Relaxed surfaces of ScNiSi (Pnma)

Miller indices refer to the conventional cell with roughly a = 6.4 Å, b = 4.0 Å, c = 6.9 Å. A slab's termination, or an adsorbate's site, needn't be the most stable one. Unless it was free, the lattice is the bulk crystal's, which may come from another functional.

A (101) slab (12 Ni, 12 Sc and 12 Si atoms), relaxed in r2SCAN:
36
Lattice="3.9871 0 0 0 9.4268 0 0 0 27.1631" pbc="T T F"
Sc 0.997 1.446 7.544
Si 0.997 4.268 7.644
Sc 2.99 6.189 7.552
Ni 2.99 9.054 8.073
Ni 2.99 3.454 8.314
Si 0.997 8.029 8.262
Si 2.99 1.409 9.428
Ni 0.997 5.955 9.402
Ni 0.997 0.341 10.042
Si 2.99 5.071 10.189
Sc 0.997 3.155 10.301
Sc 2.99 7.897 10.346
Sc 0.997 5.815 12.137
Sc 2.99 1.172 12.236
Si 0.997 8.673 12.193
Ni 2.99 3.94 12.294
Si 0.997 3.034 13.117
Ni 2.99 7.867 13.094
Si 2.99 5.69 14.046
Ni 0.997 0.858 14.069
Ni 0.997 4.784 14.869
Sc 0.997 7.552 14.927
Si 2.99 0.052 14.97
Sc 2.99 2.909 15.026
Sc 0.997 0.827 16.817
Sc 2.99 5.569 16.862
Si 0.997 3.654 16.974
Ni 2.99 8.383 17.121
Si 0.997 7.316 17.735
Ni 2.99 2.769 17.761
Ni 0.997 5.27 18.849
Si 2.99 0.695 18.901
Ni 0.997 9.098 19.09
Si 2.99 4.456 19.519
Sc 0.997 2.536 19.611
Sc 2.99 7.279 19.619

A (201) slab (16 Ni, 16 Sc and 16 Si atoms), relaxed in r2SCAN:
48
Lattice="3.9871 0 0 0 15.2346 0 0 0 26.2116" pbc="T T F"
Si 0.997 14.164 7.777
Sc 0.997 1.823 8.006
Ni 2.99 15.178 7.986
Sc 0.997 8.995 8.185
Ni 0.997 11.876 8.357
Si 2.99 10.714 8.511
Si 0.997 4.476 8.883
Ni 2.99 3.462 9.281
Sc 2.99 6.266 9.415
Sc 2.99 13.292 9.612
Si 2.99 1.203 9.82
Ni 0.997 0.006 10.015
Ni 2.99 8.906 10.14
Si 0.997 7.853 10.728
Sc 0.997 10.818 10.675
Sc 0.997 2.613 11.131
Ni 0.997 5.52 11.127
Si 2.99 4.456 11.624
Si 0.997 13.503 11.654
Sc 2.99 0.073 12.344
Ni 2.99 12.446 12.262
Si 2.99 10.066 12.429
Sc 2.99 7.156 12.515
Ni 0.997 8.971 12.959
Ni 2.99 2.695 13.252
Sc 0.997 4.51 13.696
Si 0.997 1.6 13.782
Sc 0.997 11.593 13.868
Ni 0.997 14.455 13.95
Si 0.997 7.21 14.588
Si 2.99 13.398 14.558
Ni 2.99 6.146 15.084
Sc 2.99 9.053 15.08
Sc 2.99 0.848 15.537
Si 2.99 3.813 15.483
Ni 0.997 2.76 16.072
Ni 2.99 11.66 16.196
Si 0.997 10.463 16.392
Sc 0.997 13.608 16.6
Sc 0.997 5.4 16.797
Ni 0.997 8.204 16.931
Si 2.99 7.191 17.328
Si 0.997 0.952 17.701
Ni 2.99 15.025 17.855
Sc 2.99 2.671 18.027
Sc 2.99 9.843 18.205
Ni 0.997 11.722 18.225
Si 2.99 12.737 18.435

A (101) slab (8 Ni, 8 Sc and 8 Si atoms), relaxed in RPBE:
24
Lattice="4.0386 0 0 0 9.558 0 0 0 22.5578" pbc="T T F"
Sc 1.01 1.485 7.56
Si 1.01 4.342 7.628
Sc 3.029 6.276 7.568
Ni 3.029 9.184 8.016
Ni 3.029 3.502 8.307
Si 1.01 8.158 8.27
Si 3.029 1.421 9.434
Ni 1.01 6.059 9.422
Ni 1.01 0.377 10.16
Si 3.029 5.164 10.246
Sc 1.01 3.221 10.32
Sc 3.029 8.022 10.373
Sc 3.029 1.183 12.237
Sc 1.01 5.94 12.185
Si 1.01 8.797 12.312
Ni 3.029 4.027 12.398
Si 1.01 2.983 13.124
Ni 3.029 7.903 13.136
Ni 1.01 0.902 14.251
Si 3.029 5.803 14.288
Ni 1.01 4.778 14.541
Si 3.029 0.062 14.929
Sc 3.029 2.919 14.998
Sc 1.01 7.686 14.99

A (101) slab with N added as an adsorbate (1 N, 16 Ni, 16 Sc and 16 Si atoms), relaxed in RPBE with the first 24 atoms held:
49
Lattice="8.0772 0 0 0 9.558 0 0 0 22.5578" pbc="T T F"
Sc 1.01 1.485 6.31
Sc 5.048 1.485 6.31
Sc 3.029 6.276 6.318
Sc 7.068 6.276 6.318
Si 1.01 4.342 6.378
Si 5.048 4.342 6.378
Ni 3.029 9.184 6.766
Ni 7.068 9.184 6.766
Si 1.01 8.158 7.02
Si 5.048 8.158 7.02
Ni 3.029 3.502 7.057
Ni 7.068 3.502 7.057
Si 3.029 1.421 8.184
Si 7.068 1.421 8.184
Ni 1.01 6.059 8.172
Ni 5.048 6.059 8.172
Ni 1.01 0.377 8.91
Ni 5.048 0.377 8.91
Si 3.029 5.164 8.996
Si 7.068 5.164 8.996
Sc 1.01 3.221 9.07
Sc 5.048 3.221 9.07
Sc 3.029 8.022 9.123
Sc 7.068 8.022 9.123
Sc 1.033 5.949 10.937
Sc 5.025 5.949 10.937
Sc 3.029 1.187 10.962
Sc 7.068 1.186 11.01
Ni 3.029 3.952 11.077
Si 1.002 8.809 11.066
Si 5.056 8.809 11.066
Ni 7.068 4.036 11.161
Ni 3.029 7.876 11.798
Si 1.02 2.99 11.886
Si 5.037 2.99 11.886
Ni 7.068 7.919 11.876
Ni 1.033 0.897 13.021
Ni 5.025 0.897 13.021
Si 7.068 5.787 12.999
Si 3.029 5.938 13.199
Ni 1.05 4.829 13.277
Ni 5.008 4.829 13.277
Si 3.029 9.553 13.601
Si 7.068 0.128 13.747
Sc 3.029 2.904 13.737
Sc 7.068 2.961 13.738
Sc 0.914 7.705 13.781
Sc 5.144 7.705 13.781
N 3.029 7.747 14.028

A (101) slab with N added as an adsorbate (1 N, 16 Ni, 16 Sc and 16 Si atoms), relaxed in RPBE with the first 24 atoms held:
49
Lattice="8.0772 0 0 0 9.558 0 0 0 22.5578" pbc="T T F"
Sc 1.01 1.485 6.31
Sc 5.048 1.485 6.31
Sc 3.029 6.276 6.318
Sc 7.068 6.276 6.318
Si 1.01 4.342 6.378
Si 5.048 4.342 6.378
Ni 3.029 9.184 6.766
Ni 7.068 9.184 6.766
Si 1.01 8.158 7.02
Si 5.048 8.158 7.02
Ni 3.029 3.502 7.057
Ni 7.068 3.502 7.057
Si 3.029 1.421 8.184
Si 7.068 1.421 8.184
Ni 1.01 6.059 8.172
Ni 5.048 6.059 8.172
Ni 1.01 0.377 8.91
Ni 5.048 0.377 8.91
Si 3.029 5.164 8.996
Si 7.068 5.164 8.996
Sc 1.01 3.221 9.07
Sc 5.048 3.221 9.07
Sc 3.029 8.022 9.123
Sc 7.068 8.022 9.123
Sc 1.01 5.948 10.947
Sc 5.048 5.922 10.914
Sc 3.049 1.189 10.977
Sc 7.048 1.189 10.977
Ni 3.022 3.992 11.146
Ni 7.074 3.992 11.146
Si 1.01 8.839 11.11
Si 5.048 8.788 11.05
Ni 3.038 7.879 11.846
Ni 7.058 7.879 11.846
Si 1.01 3.042 11.905
Si 5.048 2.98 11.879
Ni 1.01 0.936 13.021
Ni 5.048 0.879 12.968
Si 3.039 5.799 12.999
Si 7.057 5.799 12.999
Ni 5.048 4.795 13.277
Ni 1.01 4.887 13.401
Si 3.041 0.019 13.633
Si 7.056 0.019 13.633
Sc 1.01 7.677 13.721
Sc 5.048 7.673 13.722
N 1.01 2.915 13.824
Sc 3.062 2.883 13.819
Sc 7.035 2.883 13.819

A (101) slab with N added as an adsorbate (1 N, 16 Ni, 16 Sc and 16 Si atoms), relaxed in RPBE with the first 24 atoms held:
49
Lattice="8.0772 0 0 0 9.558 0 0 0 22.5578" pbc="T T F"
Sc 1.01 1.485 6.31
Sc 5.048 1.485 6.31
Sc 3.029 6.276 6.318
Sc 7.068 6.276 6.318
Si 1.01 4.342 6.378
Si 5.048 4.342 6.378
Ni 3.029 9.184 6.766
Ni 7.068 9.184 6.766
Si 1.01 8.158 7.02
Si 5.048 8.158 7.02
Ni 3.029 3.502 7.057
Ni 7.068 3.502 7.057
Si 3.029 1.421 8.184
Si 7.068 1.421 8.184
Ni 1.01 6.059 8.172
Ni 5.048 6.059 8.172
Ni 1.01 0.377 8.91
Ni 5.048 0.377 8.91
Si 3.029 5.164 8.996
Si 7.068 5.164 8.996
Sc 1.01 3.221 9.07
Sc 5.048 3.221 9.07
Sc 3.029 8.022 9.123
Sc 7.068 8.022 9.123
Sc 1.031 5.967 10.922
Sc 5.027 5.967 10.922
Sc 3.029 1.193 10.971
Sc 7.067 1.163 10.986
Ni 7.067 3.984 11.093
Si 1.028 8.813 11.098
Si 5.03 8.814 11.098
Ni 3.029 4.031 11.161
Ni 7.067 7.863 11.775
Si 1.009 2.979 11.869
Si 5.049 2.979 11.868
Ni 3.029 7.9 11.938
Si 7.067 5.718 12.879
Ni 1.001 0.901 13.003
Ni 5.056 0.9 13.003
Si 3.029 5.808 13.064
Ni 1.015 4.796 13.269
Ni 5.042 4.796 13.268
Si 3.029 0.06 13.657
Sc 3.029 2.916 13.74
Sc 7.067 2.984 13.747
Si 7.068 0.181 13.76
Sc 0.881 7.68 13.848
Sc 5.177 7.68 13.848
N 7.068 8.168 14.542
